Relaxed surfaces of CoNi4Cu11 (R-3m)

Miller indices refer to the conventional cell with roughly a = 2.5 Å, c = 98.6 Å. A slab's termination, or an adsorbate's site, needn't be the most stable one. Unless it was free, the lattice is the bulk crystal's, which may come from another functional.

A (0001) slab (1 Co, 11 Cu and 4 Ni atoms, net moment 4 μB), relaxed in RPBE with the first 12 atoms held:
16
Lattice="2.5624 0 0 -1.2812 2.2191 0 0 0 45.691" pbc="T T F"
Cu 1.281 0.74 11.349
Ni 0 0 13.435
Ni 0 1.479 15.478
Co 1.281 0.74 17.495
Ni 0 0 19.513
Ni 0 1.479 21.555
Cu 1.281 0.74 23.642
Cu 0 0 25.78
Cu 0 1.479 27.921
Cu 1.281 0.74 30.063
Cu 0 0 32.202
Cu 0 1.479 34.342
Cu 0 0 7.096
Cu 0 1.479 9.218
Cu 1.281 0.74 36.478
Cu 0 0 38.604

A (0001) slab with H added as an adsorbate (4 Co, 44 Cu, 1 H and 16 Ni atoms, net moment 16.8 μB), relaxed in RPBE with the first 56 atoms held:
65
Lattice="5.1247 0 0 -2.5624 4.4382 0 0 0 45.691" pbc="T T F"
Cu 0 0 5.837
Cu 2.562 0 5.837
Cu -1.281 2.219 5.837
Cu 1.281 2.219 5.837
Cu 1.281 0.74 7.963
Cu 3.844 0.74 7.963
Cu 0 2.959 7.963
Cu 2.562 2.959 7.963
Cu 0 1.479 10.099
Cu 2.562 1.479 10.099
Cu -1.281 3.698 10.099
Cu 1.281 3.698 10.099
Cu 0 0 12.239
Cu 2.562 0 12.239
Cu -1.281 2.219 12.239
Cu 1.281 2.219 12.239
Cu 1.281 0.74 14.378
Cu 3.844 0.74 14.378
Cu 0 2.959 14.378
Cu 2.562 2.959 14.378
Cu 0 1.479 16.52
Cu 2.562 1.479 16.52
Cu -1.281 3.698 16.52
Cu 1.281 3.698 16.52
Cu 0 0 18.661
Cu 2.562 0 18.661
Cu -1.281 2.219 18.661
Cu 1.281 2.219 18.661
Cu 1.281 0.74 20.799
Cu 3.844 0.74 20.799
Cu 0 2.959 20.799
Cu 2.562 2.959 20.799
Ni 0 1.479 22.886
Ni 2.562 1.479 22.886
Ni -1.281 3.698 22.886
Ni 1.281 3.698 22.886
Ni 0 0 24.928
Ni 2.562 0 24.928
Ni -1.281 2.219 24.928
Ni 1.281 2.219 24.928
Co 1.281 0.74 26.946
Co 3.844 0.74 26.946
Co 0 2.959 26.946
Co 2.562 2.959 26.946
Ni 0 1.479 28.963
Ni 2.562 1.479 28.963
Ni -1.281 3.698 28.963
Ni 1.281 3.698 28.963
Ni 0 0 31.006
Ni 2.562 0 31.006
Ni -1.281 2.219 31.006
Ni 1.281 2.219 31.006
Cu 1.281 0.74 33.092
Cu 3.844 0.74 33.092
Cu 0 2.959 33.092
Cu 2.562 2.959 33.092
Cu 0 1.479 35.2
Cu -1.281 3.699 35.2
Cu 1.281 3.699 35.2
Cu 2.562 1.479 35.3
Cu 0 0 37.292
Cu 2.562 0 37.4
Cu -1.281 2.219 37.4
Cu 1.281 2.219 37.4
H 0 2.959 38.324

A (0001) slab with H added as an adsorbate (4 Co, 44 Cu, 1 H and 16 Ni atoms, net moment 16.8 μB), relaxed in RPBE with the first 56 atoms held:
65
Lattice="5.1247 0 0 -2.5624 4.4382 0 0 0 45.691" pbc="T T F"
Cu 0 0 5.837
Cu 2.562 0 5.837
Cu -1.281 2.219 5.837
Cu 1.281 2.219 5.837
Cu 1.281 0.74 7.963
Cu 3.844 0.74 7.963
Cu 0 2.959 7.963
Cu 2.562 2.959 7.963
Cu 0 1.479 10.099
Cu 2.562 1.479 10.099
Cu -1.281 3.698 10.099
Cu 1.281 3.698 10.099
Cu 0 0 12.239
Cu 2.562 0 12.239
Cu -1.281 2.219 12.239
Cu 1.281 2.219 12.239
Cu 1.281 0.74 14.378
Cu 3.844 0.74 14.378
Cu 0 2.959 14.378
Cu 2.562 2.959 14.378
Cu 0 1.479 16.52
Cu 2.562 1.479 16.52
Cu -1.281 3.698 16.52
Cu 1.281 3.698 16.52
Cu 0 0 18.661
Cu 2.562 0 18.661
Cu -1.281 2.219 18.661
Cu 1.281 2.219 18.661
Cu 1.281 0.74 20.799
Cu 3.844 0.74 20.799
Cu 0 2.959 20.799
Cu 2.562 2.959 20.799
Ni 0 1.479 22.886
Ni 2.562 1.479 22.886
Ni -1.281 3.698 22.886
Ni 1.281 3.698 22.886
Ni 0 0 24.928
Ni 2.562 0 24.928
Ni -1.281 2.219 24.928
Ni 1.281 2.219 24.928
Co 1.281 0.74 26.946
Co 3.844 0.74 26.946
Co 0 2.959 26.946
Co 2.562 2.959 26.946
Ni 0 1.479 28.963
Ni 2.562 1.479 28.963
Ni -1.281 3.698 28.963
Ni 1.281 3.698 28.963
Ni 0 0 31.006
Ni 2.562 0 31.006
Ni -1.281 2.219 31.006
Ni 1.281 2.219 31.006
Cu 1.281 0.74 33.092
Cu 3.844 0.74 33.092
Cu 0 2.959 33.092
Cu 2.562 2.959 33.092
Cu 0.003 1.478 35.239
Cu 2.56 1.478 35.239
Cu -1.281 3.702 35.239
Cu 1.281 3.698 35.162
Cu -1.281 2.219 37.326
Cu 1.281 2.22 37.38
Cu 0.001 4.437 37.38
Cu 2.561 4.437 37.38
H 1.281 3.698 38.308

A (0001) slab with H added as an adsorbate (4 Co, 44 Cu, 1 H and 16 Ni atoms, net moment 16.8 μB), relaxed in RPBE with the first 56 atoms held:
65
Lattice="5.1247 0 0 -2.5624 4.4382 0 0 0 45.691" pbc="T T F"
Cu 0 0 5.846
Cu 2.562 0 5.846
Cu -1.281 2.219 5.846
Cu 1.281 2.219 5.846
Cu 0 1.479 7.968
Cu 2.562 1.479 7.968
Cu -1.281 3.698 7.968
Cu 1.281 3.698 7.968
Cu 1.281 0.74 10.099
Cu 3.844 0.74 10.099
Cu 0 2.959 10.099
Cu 2.562 2.959 10.099
Ni 0 0 12.185
Ni 2.562 0 12.185
Ni -1.281 2.219 12.185
Ni 1.281 2.219 12.185
Ni 0 1.479 14.228
Ni 2.562 1.479 14.228
Ni -1.281 3.698 14.228
Ni 1.281 3.698 14.228
Co 1.281 0.74 16.245
Co 3.844 0.74 16.245
Co 0 2.959 16.245
Co 2.562 2.959 16.245
Ni 0 0 18.263
Ni 2.562 0 18.263
Ni -1.281 2.219 18.263
Ni 1.281 2.219 18.263
Ni 0 1.479 20.305
Ni 2.562 1.479 20.305
Ni -1.281 3.698 20.305
Ni 1.281 3.698 20.305
Cu 1.281 0.74 22.392
Cu 3.844 0.74 22.392
Cu 0 2.959 22.392
Cu 2.562 2.959 22.392
Cu 0 0 24.53
Cu 2.562 0 24.53
Cu -1.281 2.219 24.53
Cu 1.281 2.219 24.53
Cu 0 1.479 26.671
Cu 2.562 1.479 26.671
Cu -1.281 3.698 26.671
Cu 1.281 3.698 26.671
Cu 1.281 0.74 28.813
Cu 3.844 0.74 28.813
Cu 0 2.959 28.813
Cu 2.562 2.959 28.813
Cu 0 0 30.952
Cu 2.562 0 30.952
Cu -1.281 2.219 30.952
Cu 1.281 2.219 30.952
Cu 0 1.479 33.092
Cu 2.562 1.479 33.092
Cu -1.281 3.698 33.092
Cu 1.281 3.698 33.092
Cu 1.281 0.739 35.183
Cu 0 2.959 35.183
Cu 2.563 2.959 35.183
Cu 3.844 0.74 35.283
Cu 1.281 2.219 37.263
Cu -1.281 2.223 37.367
Cu -2.559 4.436 37.367
Cu -0.003 4.436 37.367
H -1.281 3.698 38.306

A (0001) slab with S added as an adsorbate (4 Co, 44 Cu, 16 Ni and 1 S atoms, net moment 16.6 μB), relaxed in RPBE with the first 56 atoms held:
65
Lattice="5.1247 0 0 -2.5624 4.4382 0 0 0 45.691" pbc="T T F"
Cu 0 0 5.837
Cu 2.562 0 5.837
Cu -1.281 2.219 5.837
Cu 1.281 2.219 5.837
Cu 1.281 0.74 7.963
Cu 3.844 0.74 7.963
Cu 0 2.959 7.963
Cu 2.562 2.959 7.963
Cu 0 1.479 10.099
Cu 2.562 1.479 10.099
Cu -1.281 3.698 10.099
Cu 1.281 3.698 10.099
Cu 0 0 12.239
Cu 2.562 0 12.239
Cu -1.281 2.219 12.239
Cu 1.281 2.219 12.239
Cu 1.281 0.74 14.378
Cu 3.844 0.74 14.378
Cu 0 2.959 14.378
Cu 2.562 2.959 14.378
Cu 0 1.479 16.52
Cu 2.562 1.479 16.52
Cu -1.281 3.698 16.52
Cu 1.281 3.698 16.52
Cu 0 0 18.661
Cu 2.562 0 18.661
Cu -1.281 2.219 18.661
Cu 1.281 2.219 18.661
Cu 1.281 0.74 20.799
Cu 3.844 0.74 20.799
Cu 0 2.959 20.799
Cu 2.562 2.959 20.799
Ni 0 1.479 22.886
Ni 2.562 1.479 22.886
Ni -1.281 3.698 22.886
Ni 1.281 3.698 22.886
Ni 0 0 24.928
Ni 2.562 0 24.928
Ni -1.281 2.219 24.928
Ni 1.281 2.219 24.928
Co 1.281 0.74 26.946
Co 3.844 0.74 26.946
Co 0 2.959 26.946
Co 2.562 2.959 26.946
Ni 0 1.479 28.963
Ni 2.562 1.479 28.963
Ni -1.281 3.698 28.963
Ni 1.281 3.698 28.963
Ni 0 0 31.006
Ni 2.562 0 31.006
Ni -1.281 2.219 31.006
Ni 1.281 2.219 31.006
Cu 1.281 0.74 33.092
Cu 3.844 0.74 33.092
Cu 0 2.959 33.092
Cu 2.562 2.959 33.092
Cu 2.562 1.479 35.217
Cu -1.281 3.699 35.217
Cu 1.281 3.699 35.217
Cu 0 1.479 35.295
Cu 2.562 0 37.304
Cu 0 0.037 37.4
Cu -1.249 2.201 37.4
Cu 1.249 2.201 37.4
S 2.562 2.959 39.035

A (0001) slab with S added as an adsorbate (4 Co, 44 Cu, 16 Ni and 1 S atoms, net moment 16.7 μB), relaxed in RPBE with the first 56 atoms held:
65
Lattice="5.1247 0 0 -2.5624 4.4382 0 0 0 45.691" pbc="T T F"
Cu 0 0 5.837
Cu 2.562 0 5.837
Cu -1.281 2.219 5.837
Cu 1.281 2.219 5.837
Cu 1.281 0.74 7.963
Cu 3.844 0.74 7.963
Cu 0 2.959 7.963
Cu 2.562 2.959 7.963
Cu 0 1.479 10.099
Cu 2.562 1.479 10.099
Cu -1.281 3.698 10.099
Cu 1.281 3.698 10.099
Cu 0 0 12.239
Cu 2.562 0 12.239
Cu -1.281 2.219 12.239
Cu 1.281 2.219 12.239
Cu 1.281 0.74 14.378
Cu 3.844 0.74 14.378
Cu 0 2.959 14.378
Cu 2.562 2.959 14.378
Cu 0 1.479 16.52
Cu 2.562 1.479 16.52
Cu -1.281 3.698 16.52
Cu 1.281 3.698 16.52
Cu 0 0 18.661
Cu 2.562 0 18.661
Cu -1.281 2.219 18.661
Cu 1.281 2.219 18.661
Cu 1.281 0.74 20.799
Cu 3.844 0.74 20.799
Cu 0 2.959 20.799
Cu 2.562 2.959 20.799
Ni 0 1.479 22.886
Ni 2.562 1.479 22.886
Ni -1.281 3.698 22.886
Ni 1.281 3.698 22.886
Ni 0 0 24.928
Ni 2.562 0 24.928
Ni -1.281 2.219 24.928
Ni 1.281 2.219 24.928
Co 1.281 0.74 26.946
Co 3.844 0.74 26.946
Co 0 2.959 26.946
Co 2.562 2.959 26.946
Ni 0 1.479 28.963
Ni 2.562 1.479 28.963
Ni -1.281 3.698 28.963
Ni 1.281 3.698 28.963
Ni 0 0 31.006
Ni 2.562 0 31.006
Ni -1.281 2.219 31.006
Ni 1.281 2.219 31.006
Cu 1.281 0.74 33.092
Cu 3.844 0.74 33.092
Cu 0 2.959 33.092
Cu 2.562 2.959 33.092
Cu 0 1.479 35.193
Cu 2.562 1.485 35.246
Cu -1.286 3.695 35.246
Cu 1.286 3.695 35.246
Cu 2.562 0 37.349
Cu 1.308 2.234 37.387
Cu 3.817 2.234 37.387
Cu 2.562 4.407 37.387
S 0 1.479 39.035

A (0001) slab with S added as an adsorbate (4 Co, 44 Cu, 16 Ni and 1 S atoms, net moment 16.6 μB), relaxed in RPBE with the first 56 atoms held:
65
Lattice="5.1247 0 0 -2.5624 4.4382 0 0 0 45.691" pbc="T T F"
Cu 0 0 5.846
Cu 2.562 0 5.846
Cu -1.281 2.219 5.846
Cu 1.281 2.219 5.846
Cu 0 1.479 7.968
Cu 2.562 1.479 7.968
Cu -1.281 3.698 7.968
Cu 1.281 3.698 7.968
Cu 1.281 0.74 10.099
Cu 3.844 0.74 10.099
Cu 0 2.959 10.099
Cu 2.562 2.959 10.099
Ni 0 0 12.185
Ni 2.562 0 12.185
Ni -1.281 2.219 12.185
Ni 1.281 2.219 12.185
Ni 0 1.479 14.228
Ni 2.562 1.479 14.228
Ni -1.281 3.698 14.228
Ni 1.281 3.698 14.228
Co 1.281 0.74 16.245
Co 3.844 0.74 16.245
Co 0 2.959 16.245
Co 2.562 2.959 16.245
Ni 0 0 18.263
Ni 2.562 0 18.263
Ni -1.281 2.219 18.263
Ni 1.281 2.219 18.263
Ni 0 1.479 20.305
Ni 2.562 1.479 20.305
Ni -1.281 3.698 20.305
Ni 1.281 3.698 20.305
Cu 1.281 0.74 22.392
Cu 3.844 0.74 22.392
Cu 0 2.959 22.392
Cu 2.562 2.959 22.392
Cu 0 0 24.53
Cu 2.562 0 24.53
Cu -1.281 2.219 24.53
Cu 1.281 2.219 24.53
Cu 0 1.479 26.671
Cu 2.562 1.479 26.671
Cu -1.281 3.698 26.671
Cu 1.281 3.698 26.671
Cu 1.281 0.74 28.813
Cu 3.844 0.74 28.813
Cu 0 2.959 28.813
Cu 2.562 2.959 28.813
Cu 0 0 30.952
Cu 2.562 0 30.952
Cu -1.281 2.219 30.952
Cu 1.281 2.219 30.952
Cu 0 1.479 33.092
Cu 2.562 1.479 33.092
Cu -1.281 3.698 33.092
Cu 1.281 3.698 33.092
Cu 3.842 0.738 35.21
Cu 0 2.959 35.21
Cu 2.56 2.959 35.21
Cu 1.28 0.739 35.284
Cu 3.841 2.218 37.291
Cu 0.028 0.016 37.386
Cu 2.53 0.016 37.386
Cu 1.279 2.183 37.386
S 1.278 3.697 39.024
